Relaxed point defects in BaSr2AlO4F (I4/mcm)

Each is one defect in a periodic cell, named by the atoms that it adds and removes. Nearby atoms may have rearranged, and its site needn't be the most stable one. Unless it was free, the lattice is the bulk crystal's, which may come from another functional.

F in place of one Al atom (Al7Ba8F9O32Sr16, charge -1, atomic moments summing to 0.8 μB), relaxed in r2SCAN:
72
Lattice="-6.9011 -6.9011 0 6.9011 -6.9011 0 0 0 11.2063" pbc="T T T"
Sr 1.193 -9.218 0.033
Sr 4.636 -8.056 0.031
Sr 2.298 -5.73 0.017
Sr -1.147 -4.612 0.015
F 3.441 -3.441 0.004
Sr 1.154 -2.282 0.007
Sr -1.111 -11.453 0.123
O -0.955 -9.203 1.349
O 1.134 -11.365 1.407
O -4.406 -7.857 1.606
O -2.484 -5.963 1.593
O 0.952 -4.399 1.645
O -0.956 -2.49 1.635
O 2.513 -7.849 1.671
O 4.407 -5.936 1.681
Ba 0.022 -13.628 2.808
Ba 3.312 -10.357 2.792
F -0.907 -10.314 2.763
Ba 0.025 -7.038 2.799
Al -3.439 -6.906 2.753
Al 3.464 -6.9 2.845
Ba 3.4 -3.462 2.809
Al -0.022 -3.448 2.801
O -2.495 -7.869 3.915
O -4.388 -5.954 3.927
O 4.415 -7.844 4.005
O 2.493 -5.945 3.989
O -0.958 -4.41 3.964
O 0.956 -2.506 3.958
O -0.983 -11.485 4.248
O 1.13 -9.341 4.184
Sr -1.123 -9.254 5.473
Sr 1.173 -11.497 5.564
Sr -4.607 -8.07 5.582
F 0.007 -6.901 5.607
Sr -2.269 -5.749 5.569
Sr 1.15 -4.621 5.6
F -3.397 -3.461 5.637
F 3.426 -3.46 5.611
Sr -1.149 -2.289 5.583
F 0.02 -0.034 5.632
Sr 2.335 -8.039 5.695
Sr 4.577 -5.785 5.704
O -2.481 -7.873 7.198
O -4.391 -5.952 7.206
O -0.935 -4.415 7.247
O 0.968 -2.504 7.238
O -0.956 -11.315 7.27
O 0.973 -9.391 7.271
O 4.423 -7.856 7.306
O 2.502 -5.947 7.302
Al -3.434 -6.909 8.343
Ba 0.008 -13.785 8.408
Ba -3.422 -10.352 8.408
Al 0.004 -10.351 8.404
Ba 0.006 -6.921 8.396
Ba -3.434 -3.453 8.403
Al 0.016 -3.451 8.405
Al 3.47 -6.893 8.466
O 0.975 -11.31 9.535
O -0.953 -9.388 9.546
O -4.398 -7.858 9.509
O -2.479 -5.95 9.505
O 2.514 -7.851 9.604
O 4.423 -5.927 9.61
O 0.971 -4.398 9.57
O -0.935 -2.489 9.563
Sr -2.333 -8.014 11.1
Sr -4.569 -5.757 11.114
F -6.892 -6.9 11.199
F 0.021 -6.876 11.176
F -3.391 -3.443 11.165

F in place of one Al atom (Al7Ba8F9O32Sr16, charge -3, atomic moments summing to 0.9 μB), loosely relaxed in r2SCAN:
72
Lattice="-6.9011 -6.9011 0 6.9011 -6.9011 0 0 0 11.2063" pbc="T T T"
Sr 1.197 -9.315 0.006
Sr 4.651 -8.128 0.041
Sr 2.306 -5.77 0.026
F 3.471 -3.492 0.002
F 0.002 -6.959 0.056
Sr -1.159 -4.641 0.073
Sr 1.188 -2.321 0.072
F -0.907 -9.637 1.035
O 1.066 -11.438 1.335
O -4.568 -7.732 1.581
O 4.444 -5.995 1.64
O -2.683 -5.728 1.573
O 0.988 -4.449 1.642
O -0.911 -2.553 1.626
O 2.532 -7.863 1.651
O -2.049 -8.171 2.396
Al -3.405 -6.935 2.705
Ba 0.073 -13.482 2.773
Ba -3.137 -10.467 2.847
Ba 3.103 -10.42 2.764
Al 3.517 -6.947 2.836
Al 0.036 -3.488 2.811
Ba 0.183 -7.067 2.887
O -4.399 -5.944 3.918
O 4.443 -7.891 3.996
O 2.567 -5.98 3.991
O -0.864 -4.484 3.987
O 0.974 -2.552 3.998
O -1.078 -11.426 4.209
O 1.072 -9.254 4.201
O -2.643 -7.788 4.294
Sr 1.104 -11.457 5.474
Sr -1.072 -9.264 5.493
Sr -1.138 -2.327 5.532
Sr -4.647 -8.087 5.596
Sr -2.277 -5.732 5.594
Sr 1.198 -4.636 5.595
F -3.392 -3.487 5.635
F 0.02 -0.06 5.648
Sr 2.359 -8.074 5.68
F 0.035 -6.866 5.677
Sr 4.617 -5.804 5.683
F 3.416 -3.486 5.674
O -2.448 -7.899 7.241
O -4.383 -5.981 7.239
O -0.95 -11.349 7.283
O 1.003 -9.42 7.27
O 4.445 -7.922 7.318
O 2.514 -5.979 7.304
O -0.938 -4.428 7.262
O 0.968 -2.533 7.272
Ba -3.401 -10.367 8.408
Al 0.025 -10.375 8.376
Ba 0.008 -6.957 8.413
Al 3.466 -6.95 8.445
Al -3.409 -6.949 8.369
Ba -3.43 -3.504 8.384
Al 0.02 -3.493 8.428
Ba 0.041 -0.047 8.376
O 0.988 -11.351 9.482
O -0.934 -9.402 9.494
O -4.359 -7.932 9.512
O -2.435 -5.997 9.517
O 2.498 -7.887 9.591
O 4.422 -6 9.582
O 0.978 -4.46 9.573
O -0.926 -2.543 9.585
Sr -1.049 -11.643 11.147
Sr -4.561 -5.801 11.126
F -3.397 -3.422 11.099
F -0.013 -0.106 11.1
Sr -2.304 -8.067 11.181

O in place of one F atom (Al8Ba8F7O33Sr16, charge -1), loosely relaxed in r2SCAN:
72
Lattice="-6.9011 -6.9011 0 6.9011 -6.9011 0 0 0 11.2063" pbc="T T T"
F 0 -6.902 0.001
F -3.448 -3.451 -0.001
F 3.452 -3.452 0
O 0.003 -0.002 0.008
O 1 -11.255 1.666
O -0.945 -9.381 1.654
O -4.352 -7.902 1.666
O 2.481 -7.847 1.657
O -2.476 -5.956 1.655
O 4.356 -5.902 1.667
O 0.947 -4.423 1.657
O -0.999 -2.547 1.666
Ba 0 -0.001 2.738
Al 0.01 -10.333 2.811
Al -3.431 -6.91 2.81
Ba 0.005 -6.903 2.812
Al 3.434 -6.892 2.812
Ba -3.449 -3.45 2.795
Al -0.009 -3.469 2.81
Ba 3.452 -3.452 2.801
O -0.946 -11.3 3.961
O 0.95 -9.383 3.983
O -2.477 -7.849 3.98
O 4.4 -7.849 3.962
O -4.397 -5.955 3.96
O 2.481 -5.954 3.983
O -0.948 -4.423 3.981
O 0.947 -2.503 3.962
Sr 1.165 -11.529 5.603
F -3.449 -10.352 5.602
Sr -1.161 -9.191 5.602
Sr -4.621 -8.067 5.602
Sr 2.29 -8.064 5.603
F 0.001 -6.901 5.604
Sr -2.288 -5.742 5.603
Sr 4.627 -5.735 5.602
Sr 1.165 -4.613 5.602
F -3.451 -3.454 5.601
Sr -1.168 -2.278 5.6
F 0.001 -0.003 5.607
O -0.945 -11.299 7.243
O 0.95 -9.385 7.223
O -2.478 -7.85 7.223
O 4.4 -7.849 7.243
O -4.397 -5.954 7.245
O 2.483 -5.953 7.223
O -0.947 -4.421 7.223
O 0.946 -2.503 7.244
Ba -3.448 -10.352 8.407
Al 0.01 -10.335 8.396
Ba 3.45 -10.348 8.408
Al -3.431 -6.911 8.394
Ba 0.004 -6.906 8.397
Al 3.435 -6.893 8.394
Al -0.008 -3.47 8.395
Ba -0.002 -13.797 8.485
O 1.002 -11.256 9.54
O -0.945 -9.379 9.549
O -4.352 -7.9 9.539
O 2.477 -7.847 9.547
O -2.476 -5.956 9.547
O 4.355 -5.901 9.537
O 0.947 -4.427 9.547
O -1 -2.547 9.537
Sr -1.132 -11.583 11.199
Sr 1.179 -9.19 11.204
Sr -2.288 -8.078 11.204
Sr 4.678 -8.032 11.201
Sr -4.678 -5.768 11.205
Sr 2.291 -5.729 11.204
Sr -1.173 -4.611 11.204
Sr 1.134 -2.226 11.203

O in place of one Ba atom (Al8Ba7F8O33Sr16, charge -2), loosely relaxed in r2SCAN:
72
Lattice="-6.9011 -6.9011 0 6.9011 -6.9011 0 0 0 11.2063" pbc="T T T"
Sr -1.137 -11.606 0.081
Sr 4.677 -8.067 0.09
Sr -4.615 -5.771 0.052
Sr 1.148 -2.25 0.073
O 1.198 -11.096 1.499
O -0.938 -9.503 1.599
O -4.25 -7.932 1.592
O 2.469 -7.885 1.63
O -2.434 -5.985 1.61
O 4.233 -5.888 1.597
O 0.95 -4.456 1.609
O -1.019 -2.663 1.601
Al 0.098 -10.431 2.714
Ba 3.367 -3.453 2.737
Ba 0.004 -6.958 2.791
Al -3.412 -6.915 2.782
Al 3.43 -6.922 2.792
Ba -3.415 -3.473 2.768
Al -0.006 -3.504 2.783
O -0.388 -11.986 3.553
O 0.907 -9.495 3.992
O 4.253 -7.956 3.979
O -2.461 -7.878 3.95
O 2.46 -5.984 3.964
O -4.226 -5.887 3.97
O -0.948 -4.462 3.956
O 1.018 -2.66 3.96
O -1.38 -10.993 4.077
Sr 1.175 -11.62 5.523
Sr -4.659 -8.074 5.487
Sr 4.657 -5.829 5.529
Sr -1.134 -2.265 5.487
Sr 2.281 -8.113 5.588
F 0.017 -6.918 5.608
Sr -2.277 -5.757 5.6
Sr 1.173 -4.631 5.597
F -3.438 -3.476 5.615
F 3.429 -3.452 5.637
Sr -1.162 -9.157 5.652
F 0.016 -0.066 5.727
O -0.944 -11.348 7.211
O 4.427 -7.9 7.227
O -4.393 -5.967 7.231
O 2.537 -5.975 7.228
O -0.948 -4.406 7.248
O 0.98 -2.509 7.227
O 0.958 -9.421 7.254
O -2.486 -7.867 7.257
Al 0.008 -10.41 8.386
Al -3.458 -6.924 8.399
Ba 0.017 -6.919 8.381
Al 3.495 -6.926 8.386
Ba -3.432 -3.472 8.385
Ba 3.457 -3.476 8.389
Al 0.016 -3.441 8.39
Ba 0.022 -0.028 8.413
O 0.978 -11.356 9.534
O -0.949 -9.45 9.538
O 2.523 -7.864 9.534
O -2.485 -5.978 9.547
O 4.442 -5.966 9.546
O 0.956 -4.43 9.533
O -4.405 -7.887 9.556
O -0.928 -2.486 9.556
Sr 1.202 -9.212 11.147
F -3.388 -3.455 11.12
Sr -2.27 -8.113 11.19
F -6.878 -6.917 11.163
F 0.008 -6.941 11.173
Sr 2.299 -5.766 11.179
Sr -1.147 -4.633 11.183
F 3.443 -3.474 11.151

O in place of one Ba atom (Al8Ba7F8O33Sr16, charge -4), loosely relaxed in r2SCAN:
72
Lattice="-6.9011 -6.9011 0 6.9011 -6.9011 0 0 0 11.2063" pbc="T T T"
Sr -2.258 -8.112 0.006
Sr 4.685 -8.18 0.083
Sr -4.626 -5.754 0.085
Sr 1.147 -2.244 0.118
Sr -1.194 -11.967 0.591
O -4.252 -7.887 1.637
O 2.595 -7.844 1.591
O -2.449 -5.949 1.603
O 0.883 -4.454 1.623
O -1.143 -2.864 1.59
O 1.063 -11.149 1.674
O -0.892 -9.32 1.659
O 3.656 -5.311 1.668
O 5.392 -6.984 1.933
Al 3.754 -6.844 2.684
Al 0.026 -10.284 2.828
Ba 3.463 -10.28 2.821
Al -3.379 -6.864 2.802
Ba 0.183 -6.885 2.8
Al -0.065 -3.528 2.799
Ba -3.543 -10.224 2.893
O -1.005 -11.121 3.998
O 0.978 -9.345 3.993
O -2.423 -7.796 3.993
O -4.239 -5.864 3.99
O -0.936 -4.492 4.015
O 0.948 -2.64 3.976
O 4.198 -8.008 4.12
O 2.593 -5.971 4.058
Sr 1.162 -11.554 5.499
Sr -4.668 -8.036 5.491
Sr 4.681 -5.774 5.459
Sr -1.144 -2.249 5.49
Sr -1.142 -9.178 5.611
Sr 2.324 -8.049 5.604
F -6.88 -6.897 5.64
F 0.033 -6.9 5.647
Sr -2.271 -5.751 5.603
Sr 1.206 -4.63 5.599
F -3.441 -10.314 5.666
F -3.443 -3.495 5.664
O 0.96 -9.462 7.2
O -2.507 -7.856 7.225
O -4.433 -5.976 7.216
O -0.929 -4.401 7.23
O 0.984 -2.481 7.21
O -0.967 -11.338 7.272
O 4.46 -7.867 7.27
O 2.564 -5.932 7.279
Ba -0.007 -13.786 8.387
Ba -3.398 -10.381 8.441
Al 0.022 -10.38 8.409
Al -3.479 -6.925 8.385
Ba 0.027 -6.92 8.408
Al 3.501 -6.918 8.427
Ba -3.449 -3.462 8.398
Al 0.028 -3.433 8.37
O 1.03 -11.292 9.542
O -0.889 -9.305 9.477
O -4.403 -7.883 9.546
O 2.468 -7.904 9.479
O -2.507 -5.963 9.514
O 0.963 -4.415 9.503
O -0.93 -2.514 9.533
O 4.43 -6.001 9.634
F -6.739 -6.953 10.965
F -3.514 -10.226 11.075
F -3.477 -3.515 11.144
Sr 1.137 -9.237 11.186
F -0.002 -6.934 11.181
Sr 2.243 -5.746 11.162
Sr -1.155 -4.665 11.17

O in place of one Ba atom (Al8Ba7F8O33Sr16, charge -1, atomic moments summing to 0.9 μB), loosely relaxed in r2SCAN:
72
Lattice="-6.9011 -6.9011 0 6.9011 -6.9011 0 0 0 11.2063" pbc="T T T"
Sr -1.118 -11.592 0.043
Sr -4.59 -5.773 0.023
Sr 4.705 -8.084 0.085
Sr 1.164 -2.252 0.079
O 1.263 -11.066 1.46
O -0.919 -9.458 1.596
O -4.232 -7.957 1.589
O 2.496 -7.856 1.636
O -2.442 -5.974 1.615
O 4.265 -5.92 1.632
O 0.973 -4.451 1.62
O -1.003 -2.661 1.607
Al 0.198 -10.336 2.613
Al -3.419 -6.923 2.773
Ba -0.014 -6.898 2.791
Al 3.438 -6.936 2.843
Ba -3.358 -3.496 2.772
Al 0.02 -3.491 2.787
Ba 3.372 -3.438 2.763
O -0.535 -11.872 3.319
O 0.876 -9.515 4
O 4.248 -7.975 4.015
O -2.467 -7.875 3.951
O 2.47 -5.979 3.986
O -4.257 -5.898 3.954
O -0.931 -4.456 3.954
O 1.043 -2.665 3.97
O -1.383 -11.159 4.202
Sr 1.157 -11.64 5.518
Sr -4.668 -8.071 5.491
Sr -1.132 -2.275 5.507
Sr 2.26 -8.145 5.599
F 0.013 -6.927 5.606
Sr -2.283 -5.755 5.597
Sr 1.17 -4.629 5.611
F -3.455 -3.495 5.607
F 3.447 -3.462 5.636
Sr -1.187 -9.149 5.656
Sr 4.551 -5.901 5.681
F -0.024 -0.032 5.683
O -0.966 -11.356 7.221
O 0.943 -9.443 7.235
O -2.486 -7.859 7.245
O -4.408 -5.97 7.22
O -0.946 -4.41 7.248
O 0.974 -2.501 7.223
O 4.411 -7.923 7.261
O 2.52 -5.988 7.258
Al 0.002 -10.416 8.382
Al -3.462 -6.922 8.388
Ba 0.001 -6.909 8.392
Al 3.484 -6.937 8.416
Ba -3.423 -3.484 8.379
Ba 3.441 -3.458 8.4
Al 0.017 -3.439 8.389
Ba 0.032 -0.043 8.402
O 0.972 -11.359 9.53
O -0.949 -9.453 9.534
O -4.402 -7.891 9.545
O -2.494 -5.97 9.534
O 0.964 -4.423 9.53
O 2.514 -7.861 9.554
O 4.44 -5.974 9.567
O -0.919 -2.483 9.559
Sr 1.214 -9.188 11.091
F -3.371 -3.441 11.112
Sr -2.266 -8.102 11.178
F -6.867 -6.905 11.152
F 0.014 -6.926 11.176
Sr 2.286 -5.743 11.174
Sr -1.142 -4.629 11.17
F 3.473 -3.491 11.173

O in place of one Ba atom (Al8Ba7F8O33Sr16, charge -3, atomic moments summing to 0.9 μB), loosely relaxed in r2SCAN:
72
Lattice="-6.9011 -6.9011 0 6.9011 -6.9011 0 0 0 11.2063" pbc="T T T"
Sr 1.165 -9.225 -0.001
Sr -2.268 -8.098 0.004
Sr 4.674 -8.132 0.056
Sr -4.636 -5.759 0.101
Sr 1.164 -2.253 0.105
Sr -1.167 -11.755 0.32
O 1.045 -11.166 1.645
O -0.92 -9.366 1.64
O -4.249 -7.901 1.631
O 2.591 -7.845 1.603
O -2.448 -5.944 1.618
O 3.825 -5.425 1.611
O 0.924 -4.451 1.63
O -1.066 -2.736 1.601
O 5.33 -6.817 2.002
Al 0.014 -10.322 2.82
Ba 3.455 -10.325 2.801
Al -3.392 -6.875 2.803
Ba 0.119 -6.901 2.802
Al 3.641 -6.887 2.766
Al -0.024 -3.503 2.799
Ba -3.499 -10.253 2.852
O -1.016 -11.129 4.012
O 0.975 -9.365 3.976
O -2.436 -7.824 3.983
O 2.584 -5.982 4.025
O -4.238 -5.87 3.994
O -0.935 -4.469 3.989
O 0.989 -2.645 3.986
O 4.195 -8.037 4.095
Sr 1.16 -11.564 5.505
Sr -4.667 -8.042 5.507
Sr 4.685 -5.773 5.494
Sr -1.138 -2.259 5.514
F -3.44 -10.328 5.645
Sr -1.14 -9.187 5.62
Sr 2.311 -8.071 5.615
F -6.886 -6.906 5.638
F 0.031 -6.905 5.629
Sr -2.269 -5.752 5.606
Sr 1.204 -4.63 5.602
F -3.444 -3.497 5.659
O 0.962 -9.455 7.233
O -2.498 -7.856 7.24
O -4.427 -5.967 7.234
O -0.93 -4.406 7.234
O 0.979 -2.489 7.228
O -0.963 -11.341 7.271
O 4.449 -7.873 7.265
O 2.546 -5.941 7.272
Ba -3.417 -10.37 8.413
Al 0.015 -10.39 8.419
Al -3.468 -6.917 8.396
Ba 0.013 -6.923 8.391
Al 3.496 -6.915 8.416
Ba -3.448 -3.468 8.396
Al 0.016 -3.439 8.383
Ba 0.005 -0.007 8.372
O -0.907 -9.355 9.523
O 2.485 -7.884 9.511
O -2.498 -5.96 9.535
O 0.954 -4.415 9.524
O -0.947 -2.513 9.546
O 0.992 -11.317 9.573
O -4.399 -7.877 9.558
O 4.432 -5.986 9.614
F -6.795 -6.945 11.005
F -3.475 -10.272 11.094
F 0.001 -6.929 11.186
Sr 2.242 -5.744 11.155
Sr -1.157 -4.637 11.19
F -3.455 -3.493 11.154

O in place of one Sr atom (Al8Ba8F8O33Sr15, charge -2), loosely relaxed in r2SCAN:
72
Lattice="-6.9011 -6.9011 0 6.9011 -6.9011 0 0 0 11.2063" pbc="T T T"
O 1.266 -10.507 1.183
O -4.411 -7.829 1.632
O -2.504 -5.916 1.607
O 0.958 -4.409 1.619
O -0.945 -2.485 1.642
O -1.179 -9.443 1.739
O 2.555 -7.754 1.691
O 4.459 -5.868 1.656
O 0.643 -11.703 1.844
Ba 3.435 -10.212 2.702
Ba 0.069 -6.982 2.675
Ba -3.468 -10.326 2.781
Al -0.078 -10.306 2.796
Al -3.448 -6.856 2.778
Al 3.494 -6.808 2.809
Al 0.001 -3.477 2.784
Ba -0.048 -0.131 2.814
O 0.95 -9.379 3.92
O -4.413 -5.912 3.937
O 0.935 -2.494 3.947
O -0.991 -11.215 4.037
O -2.509 -7.805 3.961
O 4.425 -7.807 3.965
O 2.521 -5.897 3.984
O -0.939 -4.415 3.95
Sr 1.159 -11.493 5.562
F -3.477 -10.297 5.591
F 3.435 -10.296 5.569
Sr -1.173 -9.149 5.593
Sr -4.609 -8.028 5.583
Sr 2.292 -8.027 5.587
F -6.892 -6.896 5.575
F 0.026 -6.892 5.587
Sr -2.285 -5.706 5.576
Sr 4.623 -5.69 5.581
Sr 1.152 -4.6 5.591
Sr -1.171 -2.286 5.613
O -0.963 -11.274 7.156
O 0.952 -9.379 7.239
O -2.505 -7.819 7.206
O 4.43 -7.801 7.187
O -4.398 -5.929 7.192
O 2.528 -5.893 7.19
O -0.968 -4.376 7.216
O 0.949 -2.492 7.21
Ba 0.006 -13.787 8.379
Al -0.032 -10.364 8.373
Ba -3.455 -10.318 8.391
Al -3.446 -6.863 8.375
Al 3.502 -6.824 8.352
Al -0.01 -3.441 8.38
Ba 3.343 -10.255 8.467
Ba 0.068 -7.004 8.479
O 0.885 -11.451 9.412
O -1.094 -9.439 9.437
O -4.406 -7.826 9.528
O 2.554 -7.774 9.466
O -2.505 -5.919 9.54
O 4.455 -5.873 9.512
O 0.954 -4.4 9.53
O -0.93 -2.455 9.538
F -3.262 -3.452 11.131
Sr -1.056 -11.353 11.165
Sr -2.241 -8.059 11.183
Sr 4.54 -8.035 11.167
F -0.049 -6.812 11.181
Sr 2.293 -5.8 11.183
Sr -4.619 -5.602 11.179
Sr -1.142 -4.601 11.172
F 3.417 -3.432 11.172
Sr 1.177 -2.256 11.173
F -0.001 -0.011 11.178

O in place of one Sr atom (Al8Ba8F8O33Sr15, charge -4), loosely relaxed in r2SCAN:
72
Lattice="-6.9011 -6.9011 0 6.9011 -6.9011 0 0 0 11.2063" pbc="T T T"
Sr 4.553 -8.075 0.029
Sr -4.568 -5.763 0.001
Sr -1.173 -4.607 0.014
F -3.367 -3.523 0.042
Sr 1.208 -2.283 0
Sr -0.872 -11.387 0.074
F 0.004 -6.704 0.116
Sr 2.338 -5.802 0.054
F 0.012 -0.073 0.066
O 1.032 -4.351 1.637
O -4.449 -7.843 1.68
O -2.507 -5.928 1.663
O 4.463 -5.892 1.719
O -0.956 -2.517 1.675
O 0.918 -11.467 1.84
O -1.103 -9.48 1.845
O 2.572 -7.797 1.753
Ba 3.318 -10.301 2.699
Ba -3.408 -10.319 2.824
Ba 0.032 -7.069 2.763
Ba -6.883 -6.906 2.841
Al -3.435 -6.906 2.803
Al 0.023 -3.478 2.806
Al -0.025 -10.392 2.891
Al 3.507 -6.845 2.874
O 0.981 -9.402 3.985
O -2.492 -7.875 3.95
O 4.448 -7.818 4.024
O -4.387 -5.967 3.995
O 2.524 -5.925 4.033
O -0.887 -4.468 3.954
O 0.943 -2.518 3.985
O -0.944 -11.326 4.083
F 3.466 -10.295 5.543
Sr 2.309 -8.063 5.643
Sr -4.64 -8.036 5.577
Sr -2.308 -5.68 5.587
Sr 1.132 -4.655 5.623
F 3.42 -3.456 5.63
Sr -1.161 -2.302 5.627
F 0.025 -0.055 5.588
Sr 1.154 -11.479 5.689
F 0.04 -6.936 5.664
Sr 4.671 -5.726 5.657
Sr -1.215 -9.17 5.906
O -2.716 -7.599 6.943
O -0.78 -11.475 7.215
O 4.459 -7.83 7.225
O 2.543 -5.958 7.247
O -1.027 -4.355 7.233
O 0.921 -2.549 7.25
O 1.083 -9.452 7.322
O -4.445 -5.79 7.319
O -1.516 -9.241 8.346
Ba 0.035 -13.764 8.406
Al -3.447 -6.852 8.359
Al 3.565 -6.855 8.408
Al -0.07 -3.471 8.425
Ba 3.289 -3.522 8.396
Al -0.051 -10.293 8.581
Ba 3.264 -10.318 8.592
Ba 0.184 -7.147 8.617
O 0.88 -11.629 9.492
O -4.395 -7.855 9.51
O 2.651 -7.787 9.552
O -2.455 -5.999 9.573
O 4.483 -5.874 9.568
O 0.907 -4.414 9.593
O -0.971 -2.501 9.61
O -0.027 -9.363 10.2
Sr -1.961 -8.249 10.992
F -3.396 -10.34 11.177

O in place of one Sr atom (Al8Ba8F8O33Sr15, charge -1, atomic moments summing to 0.9 μB), loosely relaxed in r2SCAN:
72
Lattice="-6.9011 -6.9011 0 6.9011 -6.9011 0 0 0 11.2063" pbc="T T T"
O 1.268 -10.532 1.168
O -4.413 -7.831 1.621
O -2.499 -5.918 1.6
O 0.962 -4.413 1.627
O -0.942 -2.483 1.646
O -1.155 -9.448 1.722
O 2.583 -7.74 1.678
O 4.47 -5.883 1.667
O 0.674 -11.662 1.856
Ba 3.474 -10.221 2.711
Ba 0.065 -6.945 2.679
Al -0.097 -10.287 2.831
Al -3.449 -6.858 2.759
Al 3.503 -6.814 2.832
Al 0 -3.479 2.785
Ba 3.416 -3.422 2.785
Ba -0.04 -0.147 2.815
O 0.961 -9.371 3.908
O -4.422 -5.899 3.904
O -0.957 -4.411 3.944
O 0.941 -2.498 3.943
O -1.004 -11.205 4.041
O -2.523 -7.799 3.956
O 4.431 -7.818 3.969
O 2.523 -5.897 3.984
Sr 1.158 -11.49 5.571
F -3.479 -10.296 5.594
F 3.436 -10.304 5.566
Sr -1.187 -9.142 5.609
Sr -4.617 -8.037 5.588
Sr 2.295 -8.027 5.596
F -6.885 -6.893 5.572
F 0.018 -6.893 5.573
Sr -2.278 -5.699 5.589
Sr 4.622 -5.694 5.593
Sr 1.152 -4.602 5.598
Sr -1.172 -2.284 5.621
O -0.953 -11.283 7.158
O 0.944 -9.375 7.23
O -2.516 -7.813 7.207
O 4.436 -7.798 7.196
O -4.409 -5.924 7.205
O 2.527 -5.893 7.196
O -0.966 -4.382 7.215
O 0.945 -2.484 7.212
Al -0.032 -10.358 8.363
Ba -3.472 -10.322 8.388
Al -3.449 -6.861 8.382
Ba 6.898 -6.898 8.386
Al 3.5 -6.825 8.356
Al -0.011 -3.443 8.377
Ba 3.352 -10.242 8.465
Ba 0.075 -6.984 8.475
O 0.886 -11.43 9.425
O -1.101 -9.447 9.429
O -4.41 -7.819 9.533
O 2.554 -7.778 9.469
O -2.51 -5.916 9.545
O 4.45 -5.872 9.519
O 0.957 -4.395 9.526
O -0.936 -2.459 9.532
Sr -1.091 -11.381 11.139
Sr -4.594 -5.643 11.149
F -3.271 -3.462 11.144
F -0.002 -13.793 11.189
Sr -2.231 -8.064 11.17
Sr 4.545 -8.052 11.156
F -0.047 -6.817 11.182
Sr 2.271 -5.801 11.166
Sr -1.134 -4.6 11.164
F 3.424 -3.444 11.18
Sr 1.173 -2.262 11.165

O in place of one Sr atom (Al8Ba8F8O33Sr15, charge -3, atomic moments summing to 0.9 μB), loosely relaxed in r2SCAN:
72
Lattice="-6.9011 -6.9011 0 6.9011 -6.9011 0 0 0 11.2063" pbc="T T T"
Sr -4.728 -5.446 0.105
O 1.321 -10.097 1.249
O -2.511 -5.916 1.61
O 4.411 -5.84 1.645
O 0.96 -4.433 1.613
O -0.938 -2.518 1.649
O -1.215 -9.431 1.749
O -4.404 -7.847 1.65
O 2.553 -7.716 1.687
O 0.483 -11.892 1.797
Ba 0.078 -7.076 2.645
Al 0.037 -10.358 2.661
Ba 3.432 -10.181 2.715
Ba -3.425 -10.326 2.789
Al -3.45 -6.855 2.783
Al 3.485 -6.785 2.812
Al 0.013 -3.513 2.792
Ba -0.068 -0.16 2.844
O 0.965 -9.392 3.95
O -0.961 -11.196 4.028
O -2.513 -7.798 3.974
O 4.404 -7.803 3.967
O -4.39 -5.908 3.959
O 2.527 -5.89 4.005
O -0.93 -4.435 3.967
O 0.957 -2.543 3.963
Sr 1.147 -11.486 5.527
Sr -1.148 -9.168 5.535
F -3.468 -10.299 5.601
F 3.445 -10.299 5.596
Sr -4.601 -8.033 5.583
Sr 2.294 -8.026 5.586
F -6.886 -6.91 5.592
F 0.031 -6.899 5.594
Sr -2.281 -5.718 5.573
Sr 4.642 -5.677 5.564
Sr 1.155 -4.61 5.587
Sr -1.168 -2.294 5.608
O -0.958 -11.281 7.16
O 0.955 -9.377 7.246
O -2.51 -7.819 7.192
O 4.442 -7.8 7.181
O -4.407 -5.93 7.203
O 2.537 -5.896 7.188
O -0.97 -4.377 7.208
O 0.947 -2.493 7.207
Al 3.509 -6.828 8.346
Ba 0.022 -13.774 8.393
Al -0.037 -10.359 8.373
Ba -3.445 -10.319 8.384
Al -3.446 -6.867 8.38
Al -0.01 -3.447 8.375
Ba 3.335 -10.278 8.472
Ba 0.06 -7.01 8.481
O 0.878 -11.434 9.424
O -1.106 -9.423 9.419
O -4.394 -7.862 9.51
O 2.566 -7.785 9.456
O -2.478 -5.933 9.525
O 4.454 -5.874 9.507
O 0.957 -4.401 9.521
O -0.936 -2.466 9.526
F -3.222 -3.459 11.114
F -0.033 -0.072 11.125
Sr -1.075 -11.337 11.194
Sr -2.285 -8.035 11.184
Sr 4.538 -8.04 11.169
F -0.053 -6.823 11.168
Sr 2.295 -5.798 11.184
Sr -1.132 -4.616 11.176
F 3.4 -3.429 11.16
Sr 1.178 -2.247 11.185
